Relaxed crystal structures

TiCl3 (C2/m), relaxed in r2SCAN+U+rVV10:
{"group": "C2/m", "cell": {"a": 6.233, "b": 10.535, "c": 6.242, "beta": 109.77}, "sites": [["Ti", "4g", 0, 0.1696, 0], ["Cl", "4i", 0.2266, 0, 0.2375], ["Cl", "8j", 0.2549, 0.324, 0.2369]]}

TiCl3 (C2/m), relaxed in r2SCAN+U+rVV10:
{"group": "C2/m", "cell": {"a": 13.116, "b": 3.555, "c": 9.067, "beta": 116.56}, "sites": [["Ti", "2a", 0, 0, 0], ["Ti", "2c", 0, 0, 0.5], ["Cl", "4i", 0.0777, 0, 0.3002], ["Cl", "4i", 0.6332, 0, 0.0235], ["Cl", "4i", 0.633, 0, 0.648]]}

TiCl3 (C2/c), relaxed in r2SCAN+U+rVV10:
{"group": "C2/c", "cell": {"a": 10.415, "b": 6.106, "c": 6.558, "beta": 121.65}, "sites": [["Ti", "4c", 0.25, 0.25, 0], ["Cl", "4e", 0, 0.5902, 0.25], ["Cl", "8f", 0.1711, 0.0801, 0.25]]}

TiCl3 (Cmmm), relaxed in r2SCAN+U+rVV10:
{"group": "Cmmm", "cell": {"a": 6.783, "b": 6.893, "c": 4.855}, "sites": [["Ti", "2a", 0, 0, 0], ["Cl", "2d", 0, 0, 0.5], ["Cl", "4e", 0.25, 0.25, 0]]}

TiCl3 (Cc), relaxed in r2SCAN+U+rVV10:
{"group": "Cc", "cell": {"a": 6.148, "b": 10.634, "c": 11.41, "beta": 90.77}, "sites": [["Ti", "4a", 0, 0.1663, 0], ["Ti", "4a", 0.0011, 0.17, 0.2663], ["Cl", "4a", 0.1603, 0.0048, 0.3826], ["Cl", "4a", 0.1626, 0.3392, 0.3835], ["Cl", "4a", 0.165, 0.3272, 0.8832], ["Cl", "4a", 0.3086, 0.1647, 0.1337], ["Cl", "4a", 0.3405, 0.4848, 0.6325], ["Cl", "4a", 0.3488, 0.1768, 0.6331]]}

TiCl3 (P-1), relaxed in r2SCAN+U+rVV10:
{"group": "P-1", "cell": {"a": 6.107, "b": 6.223, "c": 6.787, "alpha": 63.45, "beta": 63.83, "gamma": 60.64}, "sites": [["Ti", "2i", 0.1608, 0.1781, 0.0005], ["Cl", "2i", 0.0631, 0.7744, 0.237], ["Cl", "2i", 0.23, 0.5797, 0.7581], ["Cl", "2i", 0.4172, 0.0686, 0.2365]]}
